Relaxed structures: Ibam SiSe2(110) on P4mm PbTiO3(100)

2 cells of SiSe2(110) on 4 of PbTiO3(100), with [001] along [011]; the film is strained by +1.7% and −4.8% in the plane and +0.6% along its normal. The learned potential PET-MAD placed the film on the substrate, for up to three pairs of terminations. DFT then relaxed up to 6 Å on each side of the interface, with the rest of the substrate held and the rest of the film rigid, and the same atoms of each slab alone.

The interface (60 O, 20 Pb, 32 Se, 16 Si and 20 Ti atoms), relaxed in r2SCAN+rVV10:
148
Lattice="3.8953 4.1329 0 -7.7907 8.2659 0 0 0 51.84" pbc="T T F"
O -1.95 2.581 6.635
O 1.945 2.581 6.635
Pb 0.01 3.959 6.646
O -5.845 6.714 6.635
O -1.95 6.714 6.635
Pb -3.886 8.092 6.646
Pb 0.01 8.092 6.646
Pb -3.886 12.225 6.646
Ti -1.944 2.214 8.482
Ti 1.951 2.214 8.482
O -0.002 2.579 8.514
O -1.954 4.572 8.495
O 1.941 4.572 8.495
Ti -5.839 6.347 8.482
Ti -1.944 6.347 8.482
O -3.898 6.712 8.514
O -0.002 6.712 8.514
O -5.849 8.704 8.495
O -1.954 8.704 8.495
O -3.898 10.844 8.514
O -1.951 2.558 10.486
O 1.944 2.558 10.486
Pb 0.008 4.118 10.51
O -5.847 6.691 10.486
O -1.951 6.691 10.486
Pb -3.887 8.251 10.51
Pb 0.008 8.251 10.51
Pb -3.887 12.384 10.51
Ti -1.948 2.231 12.42
Ti 1.948 2.231 12.42
O 0 2.542 12.42
O -1.948 4.576 12.42
O 1.948 4.576 12.42
Ti -5.843 6.364 12.42
Ti -1.948 6.364 12.42
O -3.895 6.676 12.42
O 0 6.676 12.42
O -5.843 8.709 12.42
O -1.948 8.709 12.42
O -3.895 10.808 12.42
Pb 0 0.016 14.368
O -1.948 2.542 14.368
O 1.948 2.542 14.368
Pb -3.895 4.149 14.368
Pb 0 4.149 14.368
O -5.843 6.676 14.368
O -1.948 6.676 14.368
Pb -3.895 8.282 14.368
Ti -1.948 2.231 16.316
Ti 1.948 2.231 16.316
O 0 2.542 16.316
O -1.948 4.576 16.316
O 1.948 4.576 16.316
Ti -5.843 6.364 16.316
Ti -1.948 6.364 16.316
O -3.895 6.676 16.316
O 0 6.676 16.316
O -5.843 8.709 16.316
O -1.948 8.709 16.316
O -3.895 10.808 16.316
Pb 0 0.016 18.263
O -1.948 2.542 18.263
O 1.948 2.542 18.263
Pb -3.895 4.149 18.263
Pb 0 4.149 18.263
O -5.843 6.676 18.263
O -1.948 6.676 18.263
Pb -3.895 8.282 18.263
Ti -1.947 2.213 20.172
Ti 1.946 2.229 20.172
O -0.007 2.544 20.178
O -1.944 4.605 20.235
O 1.941 4.581 20.175
Ti -5.833 6.353 20.189
Ti -1.958 6.378 20.182
O -3.894 6.673 20.188
O 0.004 6.676 20.216
O -5.846 8.725 20.219
O -1.943 8.72 20.185
O -3.895 10.803 20.221
O 1.889 2.549 22.139
O -1.915 2.48 22.159
O -5.812 6.633 22.177
O -1.963 6.692 22.167
Pb 0.038 0.062 22.278
Pb -3.869 4.206 22.286
Pb -0.037 4.227 22.251
Pb -3.926 8.388 22.344
Ti 1.918 2.296 23.944
Ti -1.928 2.204 23.976
O -1.968 4.624 23.969
Ti -5.811 6.345 24.013
Ti -1.953 6.397 23.97
O -5.865 8.78 23.992
O -3.921 10.747 24.048
O 1.964 4.574 24.079
O 0.024 6.655 24.106
O -1.931 8.726 24.103
O -0.017 2.542 24.174
O -3.892 6.667 24.168
Se -6.644 7.483 26.532
Se -0.761 5.279 26.599
Se -1.252 1.826 27.689
Se -3.093 8.024 27.708
Si -5.293 8.173 28.234
Si -3.349 10.221 28.234
Si -1.468 4.005 28.327
Si 0.46 6.09 28.321
Se -5.574 10.389 28.66
Se -3.677 4.16 28.828
Se -0.16 4.734 30.043
Se -5.991 6.871 29.966
Se -0.7 1.408 31.554
Se -2.648 7.608 31.554
Se -3.113 4.133 32.824
Se -5.061 10.332 32.824
Si 0.518 2.207 33.297
Si 2.479 4.272 33.297
Si -3.364 6.338 33.297
Si -1.429 8.406 33.297
Se 0.267 4.411 33.773
Se -5.576 6.477 33.773
Se -0.203 0.941 35.041
Se -2.15 7.14 35.041
Se -2.879 3.72 36.685
Se -4.827 9.919 36.685
Se 0.551 4.378 37.954
Se -5.292 6.444 37.954
Si -1.661 4.518 38.428
Si 0.3 6.583 38.428
Si -5.543 8.65 38.428
Si -3.608 10.718 38.428
Se 0.036 0.523 38.903
Se -1.912 6.722 38.903
Se -2.382 3.253 40.171
Se -4.329 9.452 40.171
Se 0.992 4.002 41.78
Se -4.851 6.068 41.78
Se -1.407 6.714 43.09
Se -7.25 8.78 43.09
Si 0.284 2.728 43.52
Si 2.211 4.811 43.514
Si -3.632 6.878 43.514
Si -1.663 8.927 43.52
Se -1.934 2.891 43.966
Se -3.882 9.09 43.966
Se 1.499 3.544 45.254
Se -4.344 5.61 45.254

The strained slab of Ibam SiSe2(110) alone (32 Se and 16 Si atoms), relaxed in r2SCAN+rVV10:
48
Lattice="3.8953 4.1329 0 -7.7907 8.2659 0 0 0 32" pbc="T T F"
Se -0.706 5.244 6.616
Se -6.547 7.309 6.616
Se -1.16 1.752 7.893
Se -3.107 7.952 7.895
Si 0.517 6.048 8.348
Si -5.325 8.114 8.349
Si -1.408 3.966 8.352
Si -3.355 10.165 8.353
Se -3.632 4.133 8.781
Se -5.579 10.333 8.78
Se -0.183 4.768 10.092
Se -6.027 6.836 10.093
Se -0.706 1.397 11.69
Se -2.654 7.596 11.69
Se -3.119 4.121 12.959
Se -5.067 10.321 12.959
Si 0.512 2.195 13.432
Si 2.473 4.26 13.433
Si -3.37 6.327 13.433
Si -1.436 8.395 13.432
Se 0.261 4.399 13.908
Se -5.582 6.466 13.908
Se -0.209 0.929 15.176
Se -2.157 7.129 15.176
Se -2.885 3.709 16.82
Se -4.833 9.908 16.82
Se 0.545 4.367 18.09
Se -5.298 6.433 18.09
Si -1.667 4.507 18.563
Si 0.294 6.572 18.563
Si -5.549 8.638 18.563
Si -3.614 10.706 18.563
Se 0.029 0.512 19.039
Se -1.918 6.711 19.039
Se -2.388 3.241 20.307
Se -4.336 9.441 20.307
Se 0.986 3.991 21.915
Se -4.857 6.057 21.915
Se -1.413 6.702 23.226
Se -7.256 8.769 23.226
Si 2.205 4.8 23.65
Si -3.638 6.867 23.65
Si 0.278 2.716 23.656
Si -1.669 8.915 23.656
Se -1.94 2.88 24.102
Se -3.888 9.079 24.102
Se 1.493 3.532 25.39
Se -4.35 5.599 25.39

The interface (60 O, 20 Pb, 32 Se, 16 Si and 20 Ti atoms), relaxed in r2SCAN+rVV10:
148
Lattice="3.8953 4.1329 0 -7.7907 8.2659 0 0 0 53.76" pbc="T T F"
O 0.003 2.51 7.362
O -3.892 6.643 7.362
O 0.003 6.643 7.362
O -3.892 10.776 7.362
O -1.947 4.601 7.473
O 1.948 4.601 7.473
O -5.842 8.734 7.473
O -1.947 8.734 7.473
Ti -1.95 2.236 7.551
Ti 1.946 2.236 7.551
Ti -5.845 6.369 7.551
Ti -1.95 6.369 7.551
Pb 0 0.076 9.216
Pb -3.896 4.209 9.216
Pb 0 4.209 9.216
Pb -3.896 8.342 9.216
O -1.948 2.512 9.361
O 1.948 2.512 9.361
O -5.843 6.645 9.361
O -1.948 6.645 9.361
Ti -1.954 2.227 11.346
Ti 1.941 2.227 11.346
O 0.001 2.549 11.323
O -1.949 4.594 11.326
O 1.946 4.594 11.326
Ti -5.849 6.36 11.346
Ti -1.954 6.36 11.346
O -3.894 6.682 11.323
O 0.001 6.682 11.323
O -5.845 8.727 11.326
O -1.949 8.727 11.326
O -3.894 10.815 11.323
Pb 0 0.016 13.26
O -1.948 2.542 13.26
O 1.948 2.542 13.26
Pb -3.895 4.149 13.26
Pb 0 4.149 13.26
O -5.843 6.676 13.26
O -1.948 6.676 13.26
Pb -3.895 8.282 13.26
Ti -1.948 2.231 15.207
Ti 1.948 2.231 15.207
O 0 2.542 15.207
O -1.948 4.576 15.207
O 1.948 4.576 15.207
Ti -5.843 6.364 15.207
Ti -1.948 6.364 15.207
O -3.895 6.676 15.207
O 0 6.676 15.207
O -5.843 8.709 15.207
O -1.948 8.709 15.207
O -3.895 10.808 15.207
Pb 0 0.016 17.155
O -1.948 2.542 17.155
O 1.948 2.542 17.155
Pb -3.895 4.149 17.155
Pb 0 4.149 17.155
O -5.843 6.676 17.155
O -1.948 6.676 17.155
Pb -3.895 8.282 17.155
Ti -1.948 2.231 19.103
Ti 1.948 2.231 19.103
O 0 2.542 19.103
O -1.948 4.576 19.103
O 1.948 4.576 19.103
Ti -5.843 6.364 19.103
Ti -1.948 6.364 19.103
O -3.895 6.676 19.103
O 0 6.676 19.103
O -5.843 8.709 19.103
O -1.948 8.709 19.103
O -3.895 10.808 19.103
O -1.948 2.551 21.04
O 1.941 2.555 21.036
Pb 0.001 4.139 20.997
O -5.836 6.686 21.04
O -1.952 6.682 21.042
Pb -7.79 8.264 21.021
Pb -3.896 8.279 20.991
Pb 0.002 8.255 21.026
Ti -1.931 2.2 23.038
O -0.011 2.717 22.972
O 2.133 4.556 23.018
Ti -5.812 6.345 23.033
Ti -1.976 6.349 23.045
O -0.005 6.538 23.049
O -3.894 6.862 22.968
O -6.034 8.718 23.039
O -1.748 8.701 23.038
O -3.89 10.679 23.046
Ti 1.928 2.241 23.053
O -2.148 4.568 23.055
Pb -3.827 12.254 24.821
O -1.892 2.543 24.888
O 1.865 2.581 24.888
Pb -0.039 3.976 24.917
O -5.769 6.716 24.877
O -2.019 6.717 24.887
Pb 0.001 8.07 24.855
Pb -3.904 8.158 24.893
Se 2.154 4.366 27.732
Se -3.574 6.315 27.69
Se -3.226 9.884 28.817
Se -1.287 3.735 28.934
Si -4.923 5.626 29.382
Si -2.978 7.693 29.396
Si -1.055 1.533 29.454
Si 0.92 3.573 29.458
Se 1.168 1.357 29.891
Se -0.77 7.558 29.899
Se -4.285 6.964 31.11
Se 1.592 4.886 31.192
Se -1.785 4.119 32.708
Se -3.733 10.319 32.708
Se 0.627 1.395 33.977
Se -1.32 7.594 33.977
Si -3.004 3.321 34.451
Si -1.069 5.389 34.451
Si -6.912 7.455 34.451
Si -4.952 9.521 34.451
Se 1.143 5.25 34.926
Se -4.7 7.316 34.926
Se -2.283 4.587 36.194
Se -4.23 10.786 36.194
Se 0.393 1.808 37.838
Se -1.554 8.007 37.838
Se 0.859 5.282 39.108
Se -4.984 7.349 39.108
Si -0.825 1.009 39.581
Si 1.11 3.077 39.582
Si -4.733 5.144 39.582
Si -2.773 7.209 39.581
Se -2.521 5.005 40.057
Se -4.469 11.204 40.057
Se -0.104 2.275 41.325
Se -2.051 8.474 41.325
Se 0.418 5.659 42.933
Se -5.425 7.725 42.933
Se -3.026 5.013 44.244
Se -4.974 11.213 44.244
Si -0.801 4.849 44.668
Si 1.125 6.933 44.674
Si -4.717 8.999 44.674
Si -2.749 11.049 44.668
Se -0.551 2.637 45.12
Se -2.499 8.836 45.12
Se -0.089 6.117 46.408
Se -5.932 8.183 46.408
